Relaxed structures from a DFT study of As substituting for Si at the coincidence interface of Si-terminated CoSi2(111) with two sheets of graphene

They can include metastable forms and reference structures, such as a clean host or a free molecule. Learned potentials proposed many of the starting structures, and made any amorphous part.

A periodic cell (AsCo32Si63), relaxed in r2SCAN+rVV10:
96
Lattice="10.6141 0 0 0 10.6141 0 0 0 10.6141" pbc="T T T"
Si 1.321 1.329 1.322
Si 3.916 1.333 1.325
As 6.629 1.329 1.32
Si 9.339 1.334 1.325
Si 1.32 3.99 1.325
Si 3.974 3.984 1.318
Si 6.627 4.044 1.325
Si 9.284 3.983 1.324
Si 1.322 6.636 1.321
Si 3.97 6.64 1.326
Si 6.628 6.637 1.321
Si 9.284 6.64 1.325
Si 6.628 9.234 1.326
Si 1.32 9.291 1.325
Si 3.973 9.287 1.324
Si 9.283 9.287 1.319
Co 7.955 0.004 2.65
Co 5.301 2.657 2.649
Co 2.649 5.309 2.649
Co 10.606 7.967 2.649
Co 2.643 -0.001 2.655
Co 10.613 2.664 2.655
Co 7.959 5.316 2.654
Co 5.295 7.96 2.655
Si 1.32 1.334 3.982
Si 3.974 1.326 3.976
Si 6.627 1.334 4.036
Si 9.283 1.332 3.976
Si 1.325 3.986 3.978
Si 3.976 3.983 3.976
Si 6.631 3.983 3.975
Si 9.284 3.991 3.982
Si 1.32 6.64 3.976
Si 3.971 6.632 3.978
Si 6.627 6.64 3.982
Si 9.285 6.638 3.977
Si 1.319 9.286 3.978
Si 3.97 9.29 3.983
Si 6.626 9.287 3.975
Si 9.277 9.297 3.976
Co 5.297 -0.001 5.308
Co 10.606 0.006 5.301
Co 2.649 2.656 5.302
Co 7.959 2.663 5.308
Co 5.302 5.309 5.301
Co 10.611 5.314 5.306
Co 2.644 7.962 5.306
Co 7.953 7.966 5.301
Si 1.321 1.328 6.628
Si 3.971 1.333 6.632
Si 6.629 1.329 6.629
Si 9.283 1.334 6.632
Si 1.319 3.985 6.632
Si 3.972 3.985 6.626
Si 6.627 3.989 6.632
Si 9.286 3.985 6.631
Si 1.321 6.635 6.628
Si 3.976 6.64 6.632
Si 6.628 6.636 6.628
Si 9.278 6.64 6.632
Si 1.32 9.297 6.632
Si 3.972 9.286 6.631
Si 6.627 9.291 6.632
Si 9.286 9.286 6.625
Co 2.65 0.006 7.959
Co 7.96 -0.001 7.952
Co 5.296 2.663 7.953
Co 10.606 2.656 7.959
Co 2.645 5.314 7.954
Co 7.953 5.309 7.958
Co 5.302 7.966 7.958
Co 10.611 7.962 7.953
Si 6.627 1.333 9.227
Si 1.32 1.333 9.283
Si 3.974 1.331 9.281
Si 9.284 1.326 9.28
Si 1.319 3.985 9.278
Si 3.969 3.991 9.282
Si 6.626 3.984 9.28
Si 9.278 3.984 9.288
Si 1.32 6.64 9.288
Si 3.972 6.638 9.278
Si 6.628 6.64 9.282
Si 9.286 6.632 9.277
Si 1.324 9.286 9.279
Si 3.977 9.296 9.288
Si 6.631 9.287 9.28
Si 9.285 9.29 9.281
Co 5.301 0.002 10.61
Co 10.613 0 10.606
Co 2.643 2.663 10.606
Co 7.955 2.658 10.61
Co 5.296 5.316 10.606
Co 10.606 5.309 10.611
Co 2.649 7.966 10.612
Co 7.96 7.96 10.605

A periodic cell (AsC84Co36Si71), relaxed in r2SCAN+rVV10 with the first 69 atoms held:
192
Lattice="5.6295 9.7506 0 -11.259 0 0 0 0 20.6422" pbc="T T T"
C -9.938 0.454 15.361
C -2.432 0.453 15.366
C -4.844 0.918 15.366
C -1.091 0.918 15.361
C -7.257 1.382 15.364
C -3.504 1.382 15.369
C -9.669 1.847 15.358
C -5.916 1.847 15.364
C -8.33 2.31 15.364
C -0.823 2.311 15.358
C -3.235 2.775 15.366
C 0.517 2.775 15.361
C -5.648 3.239 15.358
C -1.894 3.239 15.364
C -8.061 3.704 15.366
C -4.308 3.704 15.361
C -6.72 4.168 15.361
C 0.786 4.169 15.366
C -1.627 4.632 15.364
C 2.126 4.632 15.369
C -4.04 5.097 15.358
C -0.287 5.098 15.364
C -6.452 5.561 15.358
C -2.7 5.56 15.364
C -5.112 6.025 15.361
C 2.394 6.025 15.366
C -0.019 6.489 15.358
C 3.735 6.489 15.364
C -2.432 6.954 15.366
C 1.321 6.954 15.361
C -4.844 7.419 15.366
C -1.091 7.419 15.361
C -3.504 7.883 15.369
C 4.002 7.883 15.364
C -5.916 8.348 15.364
C 1.59 8.347 15.358
C -0.823 8.812 15.358
C 2.929 8.811 15.364
C -3.236 9.276 15.366
C 0.517 9.275 15.361
C -1.895 9.74 15.364
C 5.611 9.74 15.358
Si -9.134 0.296 18.769
Si -5.378 0.299 18.769
Si -1.629 0.3 18.769
Si -3.504 3.547 18.769
Si 0.252 3.55 18.769
Si -7.258 3.551 18.769
Si -5.378 6.8 18.769
Si -1.629 6.801 18.769
Si 2.125 6.797 18.769
Co -9.133 2.464 19.424
Co -5.382 2.466 19.424
Co -1.626 2.467 19.424
Co -7.255 5.717 19.424
Co -3.503 5.714 19.424
Co 0.248 5.716 19.424
Co -5.382 8.966 19.424
Co -1.626 8.968 19.424
Co 2.126 8.964 19.424
Si -7.257 1.382 20.189
Si -3.504 1.382 20.186
Si 0.249 1.382 20.189
Si -5.38 4.632 20.189
Si -1.627 4.632 20.189
Si 2.126 4.632 20.186
Si -3.504 7.883 20.186
Si 0.249 7.883 20.189
Si 4.002 7.883 20.189
Si -9.135 2.463 1.068
Si -5.383 2.464 1.069
Si -1.627 2.464 1.069
Si -7.258 5.714 1.068
Si -3.505 5.714 1.068
Si 0.248 5.714 1.068
Si -5.382 8.964 1.068
Si -1.629 8.964 1.068
Si 2.124 8.962 1.068
Co -7.259 1.38 1.845
Co -3.505 1.381 1.842
Co 0.249 1.38 1.845
Co -5.381 4.632 1.846
Co -1.628 4.632 1.845
Co 2.125 4.631 1.839
Co -3.505 7.881 1.837
Co 0.247 7.881 1.846
Co 4.002 7.881 1.846
Si -9.134 0.295 2.584
Si -5.381 0.298 2.577
Si -1.629 0.298 2.578
Si -7.259 3.548 2.581
Si -3.504 3.547 2.578
Si 0.25 3.548 2.581
Si -5.379 6.799 2.584
Si -1.631 6.799 2.584
Si 2.125 6.796 2.581
Si -7.272 1.369 4.147
Si -3.517 1.369 4.147
Si 0.238 1.369 4.148
Si -5.394 4.621 4.148
Si -1.639 4.622 4.148
Si 2.113 4.62 4.138
Si -3.516 7.87 4.131
Si 0.235 7.868 4.148
Si 3.991 7.868 4.148
Co -9.146 0.281 4.888
Co -5.396 0.285 4.878
Co -1.639 0.284 4.878
Co -7.273 3.537 4.882
Co -3.516 3.538 4.879
Co 0.239 3.538 4.882
Co -5.389 6.789 4.888
Co -1.645 6.788 4.888
Co 2.113 6.783 4.882
Si -9.146 2.454 5.655
Si -5.392 2.453 5.653
Si -1.64 2.452 5.653
Si -7.27 5.702 5.655
Si -3.516 5.7 5.665
Si 0.237 5.703 5.655
Si -5.395 8.955 5.665
Si -1.637 8.955 5.665
Si 2.113 8.954 5.652
Si -9.146 0.294 7.168
Si -5.406 0.278 7.181
Si -1.628 0.277 7.181
Si -7.27 3.534 7.182
Si -3.516 3.549 7.182
Si 0.236 3.536 7.182
Si -5.402 6.78 7.169
Si -1.632 6.78 7.168
Si 2.114 6.785 7.183
Co -9.147 2.444 7.943
Co -5.387 2.447 7.935
Co -1.647 2.446 7.935
Co -7.264 5.703 7.943
Co 0.23 5.704 7.944
Co 2.112 8.959 7.934
Co -3.517 5.711 7.955
Co -5.385 8.945 7.955
Co -1.65 8.946 7.955
Si -7.261 1.379 8.584
Si -3.518 1.367 8.582
Si 0.225 1.379 8.578
Si -5.399 4.603 8.578
Si -1.636 4.602 8.584
Si 2.111 4.617 8.587
Si 0.25 7.871 8.577
Si 3.973 7.871 8.583
As -3.518 7.868 8.813
C -6.243 0.423 12.006
C -2.49 0.424 12.002
C -8.657 0.888 12.012
C -4.903 0.888 12.002
C -7.316 1.352 12.003
C 0.19 1.353 12.013
C -9.728 1.817 12.012
C -2.222 1.817 12.003
C -4.636 2.281 12.003
C -0.883 2.281 12.008
C -7.047 2.746 12.002
C -3.295 2.745 12.002
C -5.708 3.209 12.007
C 1.799 3.209 12.004
C -8.12 3.674 12.002
C -0.614 3.673 12.002
C -3.027 4.138 12.005
C 0.726 4.138 12.002
C -5.439 4.603 12.013
C -1.686 4.602 12.003
C -7.852 5.068 12.005
C -4.099 5.067 12.017
C -6.512 5.531 12.012
C 0.994 5.531 12.004
C -1.418 5.996 12.013
C 2.334 5.996 12.002
C -3.83 6.459 12.026
C -0.078 6.459 12.013
C -6.243 6.923 12.012
C -2.49 6.924 12.025
C -4.903 7.388 12.024
C 2.602 7.389 12.001
C 0.19 7.853 12.013
C 3.943 7.853 12.002
C -2.222 8.318 12.027
C 1.531 8.317 12.007
C -4.636 8.781 12.026
C -0.882 8.782 12.018
C -3.295 9.246 12.025
C 4.212 9.246 12.005
C 1.799 9.71 12.003
C 5.552 9.71 12.017

A periodic cell (AsC84Co36Si71), relaxed in r2SCAN+rVV10 with the first 69 atoms held:
192
Lattice="5.6295 9.7506 0 -11.259 0 0 0 0 20.6422" pbc="T T T"
C -9.938 0.454 15.361
C -2.432 0.453 15.366
C -4.844 0.918 15.366
C -1.091 0.918 15.361
C -7.257 1.382 15.364
C -3.504 1.382 15.369
C -9.669 1.847 15.358
C -5.916 1.847 15.364
C -8.33 2.31 15.364
C -0.823 2.311 15.358
C -3.235 2.775 15.366
C 0.517 2.775 15.361
C -5.648 3.239 15.358
C -1.894 3.239 15.364
C -8.061 3.704 15.366
C -4.308 3.704 15.361
C -6.72 4.168 15.361
C 0.786 4.169 15.366
C -1.627 4.632 15.364
C 2.126 4.632 15.369
C -4.04 5.097 15.358
C -0.287 5.098 15.364
C -6.452 5.561 15.358
C -2.7 5.56 15.364
C -5.112 6.025 15.361
C 2.394 6.025 15.366
C -0.019 6.489 15.358
C 3.735 6.489 15.364
C -2.432 6.954 15.366
C 1.321 6.954 15.361
C -4.844 7.419 15.366
C -1.091 7.419 15.361
C -3.504 7.883 15.369
C 4.002 7.883 15.364
C -5.916 8.348 15.364
C 1.59 8.347 15.358
C -0.823 8.812 15.358
C 2.929 8.811 15.364
C -3.236 9.276 15.366
C 0.517 9.275 15.361
C -1.895 9.74 15.364
C 5.611 9.74 15.358
Si -9.134 0.296 18.769
Si -5.378 0.299 18.769
Si -1.629 0.3 18.769
Si -3.504 3.547 18.769
Si 0.252 3.55 18.769
Si -7.258 3.551 18.769
Si -5.378 6.8 18.769
Si -1.629 6.801 18.769
Si 2.125 6.797 18.769
Co -9.133 2.464 19.424
Co -5.382 2.466 19.424
Co -1.626 2.467 19.424
Co -7.255 5.717 19.424
Co -3.503 5.714 19.424
Co 0.248 5.716 19.424
Co -5.382 8.966 19.424
Co -1.626 8.968 19.424
Co 2.126 8.964 19.424
Si -7.257 1.382 20.189
Si -3.504 1.382 20.186
Si 0.249 1.382 20.189
Si -5.38 4.632 20.189
Si -1.627 4.632 20.189
Si 2.126 4.632 20.186
Si -3.504 7.883 20.186
Si 0.249 7.883 20.189
Si 4.002 7.883 20.189
Si -9.135 2.463 1.068
Si -5.382 2.464 1.068
Si -1.629 2.464 1.068
Si -7.258 5.713 1.068
Si -3.505 5.713 1.068
Si 0.247 5.714 1.068
Si -5.381 8.964 1.069
Si -1.629 8.964 1.068
Si 2.123 8.964 1.069
Co -7.258 1.381 1.842
Co -3.504 1.381 1.844
Co 0.248 1.382 1.845
Co -5.38 4.63 1.846
Co -1.628 4.631 1.839
Co 2.124 4.63 1.843
Co -3.504 7.88 1.843
Co 0.247 7.88 1.845
Co 4.001 7.881 1.844
Si -9.133 0.297 2.581
Si -5.382 0.298 2.581
Si -1.628 0.297 2.579
Si -7.258 3.547 2.581
Si -3.503 3.548 2.584
Si 0.247 3.548 2.584
Si -5.381 6.798 2.578
Si -1.629 6.796 2.584
Si 2.125 6.798 2.578
Si -7.269 1.369 4.139
Si -3.518 1.371 4.147
Si 0.237 1.371 4.148
Si -5.391 4.617 4.148
Si -1.64 4.62 4.133
Si 2.112 4.617 4.147
Si -3.514 7.87 4.146
Si 0.234 7.869 4.148
Si 3.989 7.87 4.149
Co -9.144 0.287 4.882
Co -5.396 0.287 4.882
Co -1.64 0.288 4.88
Co -7.27 3.533 4.882
Co -3.512 3.538 4.888
Co 0.232 3.539 4.887
Co -5.391 6.785 4.879
Co -1.64 6.781 4.887
Co 2.11 6.784 4.878
Si -1.639 2.45 5.666
Si -9.145 2.452 5.655
Si -5.394 2.452 5.655
Si -7.269 5.704 5.653
Si -3.519 5.705 5.665
Si 0.239 5.705 5.666
Si -5.393 8.953 5.654
Si -1.64 8.954 5.655
Si 2.114 8.953 5.653
Si -9.145 0.285 7.182
Si -5.394 0.285 7.182
Si -1.64 0.299 7.182
Si -7.269 3.534 7.183
Si -3.525 3.529 7.168
Si 0.245 3.53 7.167
Si -5.381 6.778 7.182
Si -1.64 6.795 7.167
Si 2.101 6.778 7.182
Co -9.152 2.454 7.943
Co -5.388 2.454 7.944
Co -7.27 5.709 7.934
Co -5.4 8.947 7.935
Co -1.64 8.944 7.944
Co 2.119 8.947 7.935
Co -1.64 2.462 7.957
Co -3.507 5.694 7.956
Co 0.225 5.695 7.957
Si -7.271 1.367 8.595
Si -3.522 1.353 8.577
Si 0.241 1.352 8.579
Si -5.409 4.62 8.578
Si 2.127 4.62 8.576
Si -3.527 7.88 8.577
Si 0.246 7.879 8.578
Si 3.988 7.867 8.59
As -1.641 4.618 8.82
C -6.242 0.423 12
C -2.49 0.424 12.003
C -8.656 0.889 11.999
C -4.902 0.888 12.002
C -7.315 1.353 11.995
C 0.191 1.353 12.011
C -9.727 1.817 12.008
C -2.221 1.817 12.013
C -4.635 2.281 12.007
C -0.881 2.282 12.019
C -7.047 2.746 11.999
C -3.294 2.746 12.014
C -5.707 3.209 12.008
C 1.8 3.21 12.007
C -8.119 3.674 12.001
C -0.613 3.673 12.024
C -3.027 4.139 12.024
C 0.727 4.138 12.015
C -5.439 4.603 12.01
C -1.686 4.603 12.028
C -7.851 5.068 12.002
C -4.098 5.067 12.018
C -6.511 5.532 12.005
C 0.995 5.531 12.012
C -1.417 5.997 12.024
C 2.335 5.996 12.002
C -3.83 6.46 12.012
C -0.077 6.46 12.019
C -6.242 6.924 11.999
C -2.49 6.925 12.015
C -4.902 7.388 12.003
C 2.603 7.389 11.998
C 0.191 7.853 12.011
C 3.944 7.853 11.992
C -2.221 8.318 12.008
C 1.532 8.318 12.005
C -4.635 8.782 12.003
C -0.882 8.782 12.009
C -3.294 9.246 12.002
C 4.213 9.247 11.999
C 1.8 9.71 12.002
C 5.552 9.71 12.005

A periodic cell (AsC84Co36Si71), relaxed in r2SCAN+rVV10 with the first 69 atoms held:
192
Lattice="5.6295 9.7506 0 -11.259 0 0 0 0 20.6422" pbc="T T T"
C -9.938 0.454 15.361
C -2.432 0.453 15.366
C -4.844 0.918 15.366
C -1.091 0.918 15.361
C -7.257 1.382 15.364
C -3.504 1.382 15.369
C -9.669 1.847 15.358
C -5.916 1.847 15.364
C -8.33 2.31 15.364
C -0.823 2.311 15.358
C -3.235 2.775 15.366
C 0.517 2.775 15.361
C -5.648 3.239 15.358
C -1.894 3.239 15.364
C -8.061 3.704 15.366
C -4.308 3.704 15.361
C -6.72 4.168 15.361
C 0.786 4.169 15.366
C -1.627 4.632 15.364
C 2.126 4.632 15.369
C -4.04 5.097 15.358
C -0.287 5.098 15.364
C -6.452 5.561 15.358
C -2.7 5.56 15.364
C -5.112 6.025 15.361
C 2.394 6.025 15.366
C -0.019 6.489 15.358
C 3.735 6.489 15.364
C -2.432 6.954 15.366
C 1.321 6.954 15.361
C -4.844 7.419 15.366
C -1.091 7.419 15.361
C -3.504 7.883 15.369
C 4.002 7.883 15.364
C -5.916 8.348 15.364
C 1.59 8.347 15.358
C -0.823 8.812 15.358
C 2.929 8.811 15.364
C -3.236 9.276 15.366
C 0.517 9.275 15.361
C -1.895 9.74 15.364
C 5.611 9.74 15.358
Si -9.134 0.296 18.769
Si -5.378 0.299 18.769
Si -1.629 0.3 18.769
Si -3.504 3.547 18.769
Si 0.252 3.55 18.769
Si -7.258 3.551 18.769
Si -5.378 6.8 18.769
Si -1.629 6.801 18.769
Si 2.125 6.797 18.769
Co -9.133 2.464 19.424
Co -5.382 2.466 19.424
Co -1.626 2.467 19.424
Co -7.255 5.717 19.424
Co -3.503 5.714 19.424
Co 0.248 5.716 19.424
Co -5.382 8.966 19.424
Co -1.626 8.968 19.424
Co 2.126 8.964 19.424
Si -7.257 1.382 20.189
Si -3.504 1.382 20.186
Si 0.249 1.382 20.189
Si -5.38 4.632 20.189
Si -1.627 4.632 20.189
Si 2.126 4.632 20.186
Si -3.504 7.883 20.186
Si 0.249 7.883 20.189
Si 4.002 7.883 20.189
Si -9.135 2.463 1.068
Si -5.382 2.464 1.068
Si -1.628 2.464 1.068
Si -7.257 5.714 1.068
Si -3.506 5.713 1.068
Si 0.248 5.713 1.068
Si -5.382 8.964 1.068
Si -1.629 8.965 1.069
Si 2.125 8.964 1.069
Co -7.257 1.381 1.846
Co -3.505 1.382 1.843
Co 0.248 1.381 1.842
Co -5.381 4.631 1.839
Co -1.629 4.63 1.846
Co 2.126 4.63 1.844
Co -3.506 7.88 1.843
Co 0.249 7.881 1.844
Co 4.002 7.88 1.845
Si -9.135 0.297 2.581
Si -5.38 0.297 2.579
Si -1.627 0.298 2.581
Si -7.256 3.549 2.584
Si -3.506 3.548 2.584
Si 0.249 3.547 2.581
Si -5.381 6.796 2.584
Si -1.628 6.798 2.578
Si 2.125 6.798 2.578
Si -7.27 1.371 4.148
Si -3.515 1.372 4.146
Si 0.237 1.369 4.139
Si -5.392 4.62 4.133
Si -1.641 4.617 4.148
Si 2.115 4.617 4.147
Si -3.519 7.869 4.146
Si 0.237 7.87 4.149
Si 3.992 7.87 4.147
Co -9.148 0.287 4.882
Co -5.393 0.289 4.879
Co -1.638 0.287 4.882
Co -7.265 3.538 4.888
Co -3.52 3.538 4.888
Co 0.237 3.533 4.882
Co -5.393 6.782 4.887
Co -1.643 6.785 4.878
Co 2.116 6.785 4.879
Si -9.147 2.452 5.655
Si -5.392 2.45 5.666
Si -1.638 2.452 5.655
Si -7.271 5.704 5.665
Si -3.514 5.705 5.665
Si 0.237 5.704 5.653
Si -5.393 8.954 5.655
Si -1.639 8.953 5.653
Si 2.113 8.953 5.654
Si -9.145 0.285 7.183
Si -5.393 0.3 7.182
Si -1.64 0.284 7.182
Si -7.278 3.529 7.168
Si -3.506 3.53 7.168
Si 0.237 3.535 7.183
Si -5.394 6.796 7.167
Si -1.652 6.778 7.181
Si 2.126 6.778 7.182
Co -9.141 2.453 7.944
Co -1.645 2.454 7.944
Co 0.236 5.709 7.935
Co -5.393 8.944 7.944
Co -1.633 8.947 7.935
Co 2.106 8.947 7.935
Co -5.392 2.463 7.957
Co -7.26 5.694 7.956
Co -3.527 5.696 7.956
Si -7.275 1.353 8.585
Si -3.511 1.352 8.577
Si 0.236 1.367 8.589
Si -1.626 4.621 8.584
Si 2.097 4.62 8.576
Si -3.506 7.88 8.577
Si 0.236 7.867 8.584
Si 3.978 7.879 8.585
As -5.393 4.618 8.815
C -6.244 0.423 12.004
C -2.491 0.424 12.002
C -8.657 0.888 12
C -4.904 0.888 12.008
C -7.316 1.352 12.002
C 0.19 1.352 12.003
C -9.728 1.817 12.004
C -2.223 1.817 12.005
C -4.636 2.281 12.02
C -0.883 2.281 12.004
C -7.048 2.746 12.017
C -3.295 2.746 12.014
C -5.708 3.209 12.034
C 1.799 3.209 12.005
C -8.12 3.674 12.014
C -0.614 3.673 12
C -3.028 4.139 12.017
C 0.726 4.138 12.001
C -5.44 4.603 12.043
C -1.687 4.603 12.002
C -7.852 5.068 12.02
C -4.099 5.067 12.034
C -6.513 5.532 12.034
C 0.994 5.531 12.004
C -1.418 5.996 12.004
C 2.334 5.996 12.007
C -3.831 6.459 12.02
C -0.078 6.459 12.005
C -6.244 6.924 12.017
C -2.491 6.924 12.008
C -4.904 7.388 12.014
C 2.602 7.389 12.003
C 0.19 7.853 12.005
C 3.943 7.853 12.002
C -2.223 8.318 12.004
C 1.531 8.317 12.005
C -4.636 8.781 12.005
C -0.883 8.782 12.005
C -3.295 9.246 12.001
C 4.211 9.246 12
C 1.799 9.71 12.004
C 5.551 9.71 12.004

A periodic cell (AsC84Co36Si71), relaxed in r2SCAN+rVV10 with the first 69 atoms held:
192
Lattice="5.6295 9.7506 0 -11.259 0 0 0 0 20.6422" pbc="T T T"
C -9.938 0.454 15.361
C -2.432 0.453 15.366
C -4.844 0.918 15.366
C -1.091 0.918 15.361
C -7.257 1.382 15.364
C -3.504 1.382 15.369
C -9.669 1.847 15.358
C -5.916 1.847 15.364
C -8.33 2.31 15.364
C -0.823 2.311 15.358
C -3.235 2.775 15.366
C 0.517 2.775 15.361
C -5.648 3.239 15.358
C -1.894 3.239 15.364
C -8.061 3.704 15.366
C -4.308 3.704 15.361
C -6.72 4.168 15.361
C 0.786 4.169 15.366
C -1.627 4.632 15.364
C 2.126 4.632 15.369
C -4.04 5.097 15.358
C -0.287 5.098 15.364
C -6.452 5.561 15.358
C -2.7 5.56 15.364
C -5.112 6.025 15.361
C 2.394 6.025 15.366
C -0.019 6.489 15.358
C 3.735 6.489 15.364
C -2.432 6.954 15.366
C 1.321 6.954 15.361
C -4.844 7.419 15.366
C -1.091 7.419 15.361
C -3.504 7.883 15.369
C 4.002 7.883 15.364
C -5.916 8.348 15.364
C 1.59 8.347 15.358
C -0.823 8.812 15.358
C 2.929 8.811 15.364
C -3.236 9.276 15.366
C 0.517 9.275 15.361
C -1.895 9.74 15.364
C 5.611 9.74 15.358
Si -9.134 0.296 18.769
Si -5.378 0.299 18.769
Si -1.629 0.3 18.769
Si -3.504 3.547 18.769
Si 0.252 3.55 18.769
Si -7.258 3.551 18.769
Si -5.378 6.8 18.769
Si -1.629 6.801 18.769
Si 2.125 6.797 18.769
Co -9.133 2.464 19.424
Co -5.382 2.466 19.424
Co -1.626 2.467 19.424
Co -7.255 5.717 19.424
Co -3.503 5.714 19.424
Co 0.248 5.716 19.424
Co -5.382 8.966 19.424
Co -1.626 8.968 19.424
Co 2.126 8.964 19.424
Si -7.257 1.382 20.189
Si -3.504 1.382 20.186
Si 0.249 1.382 20.189
Si -5.38 4.632 20.189
Si -1.627 4.632 20.189
Si 2.126 4.632 20.186
Si -3.504 7.883 20.186
Si 0.249 7.883 20.189
Si 4.002 7.883 20.189
Si -9.135 2.463 1.067
Si -5.381 2.464 1.069
Si -1.63 2.465 1.069
Si -7.258 5.713 1.067
Si -3.505 5.712 1.069
Si 0.247 5.713 1.067
Si -5.382 8.964 1.067
Si -1.629 8.964 1.067
Si 2.124 8.964 1.067
Co -7.257 1.381 1.843
Co -3.505 1.38 1.843
Co 0.248 1.381 1.843
Co -5.382 4.631 1.845
Co -1.628 4.631 1.846
Co 2.125 4.63 1.841
Co -3.505 7.88 1.841
Co 0.248 7.881 1.843
Co 4.002 7.881 1.843
Si -9.134 0.296 2.576
Si -5.381 0.297 2.578
Si -1.628 0.297 2.578
Si -7.258 3.547 2.578
Si -3.505 3.547 2.591
Si 0.249 3.547 2.578
Si -5.381 6.798 2.578
Si -1.629 6.798 2.578
Si 2.125 6.797 2.573
Si -7.273 1.366 4.141
Si -3.517 1.369 4.143
Si 0.24 1.366 4.141
Si -5.393 4.618 4.145
Si -1.64 4.618 4.145
Si 2.113 4.619 4.143
Si -3.516 7.873 4.139
Si 0.237 7.869 4.144
Si 3.989 7.869 4.144
Co -9.146 0.285 4.877
Co -5.393 0.283 4.88
Co -1.641 0.283 4.88
Co -7.272 3.536 4.88
Co -3.516 3.535 4.888
Co 0.238 3.536 4.881
Co -5.395 6.786 4.88
Co -1.638 6.786 4.88
Co 2.113 6.785 4.869
Si -5.43 2.431 5.64
Si -1.603 2.43 5.64
Si -3.516 5.745 5.639
Si -9.146 2.451 5.656
Si -7.272 5.703 5.653
Si 0.239 5.704 5.654
Si 2.113 8.949 5.653
Si -5.391 8.953 5.655
Si -1.641 8.953 5.655
Si -9.145 0.284 7.179
Si -5.39 0.286 7.186
Si -1.644 0.285 7.186
Si -7.266 3.535 7.187
As -3.516 3.534 7.186
Si 0.233 3.537 7.187
Si -5.394 6.78 7.186
Si -1.64 6.779 7.186
Si 2.113 6.784 7.168
Co -9.147 2.451 7.936
Co -7.28 5.705 7.938
Co 0.246 5.705 7.939
Co -5.395 8.949 7.936
Co -1.639 8.949 7.936
Co 2.112 8.937 7.938
Co -1.641 2.45 7.962
Co -5.392 2.451 7.963
Co -3.517 5.698 7.962
Si -7.27 1.367 8.595
Si 0.234 1.367 8.588
Si 2.112 4.614 8.589
Si -3.518 7.865 8.586
Si 0.234 7.867 8.591
Si 3.99 7.868 8.596
Si -3.517 1.304 8.667
Si -5.447 4.647 8.669
Si -1.589 4.647 8.676
C -6.238 0.429 12.008
C -2.485 0.429 12.011
C -8.652 0.894 12.004
C -4.898 0.893 12.013
C -7.311 1.358 12.002
C 0.195 1.358 12.012
C -9.723 1.822 12.01
C -2.217 1.823 12.016
C -4.63 2.286 12.018
C -0.877 2.287 12.015
C -7.042 2.751 12.009
C -3.29 2.751 12.017
C -5.702 3.214 12.02
C 1.804 3.215 12.009
C -8.115 3.68 12.009
C -0.608 3.679 12.011
C -3.022 4.144 12.015
C 0.732 4.143 12.009
C -5.434 4.608 12.021
C -1.681 4.608 12.009
C -7.847 5.073 12.012
C -4.093 5.072 12.02
C -6.507 5.537 12.017
C 0.999 5.537 12.011
C -1.412 6.002 12.01
C 2.34 6.001 12.008
C -3.825 6.465 12.013
C -0.073 6.465 12.014
C -6.238 6.929 12.008
C -2.485 6.93 12.01
C -4.898 7.394 12.009
C 2.607 7.394 12.006
C 0.195 7.858 12.013
C 3.948 7.858 12.002
C -2.217 8.323 12.009
C 1.536 8.323 12.013
C -4.63 8.787 12.007
C -0.877 8.787 12.012
C -3.29 9.251 12.005
C 4.217 9.252 12.007
C 1.804 9.715 12.013
C 5.557 9.715 12.01
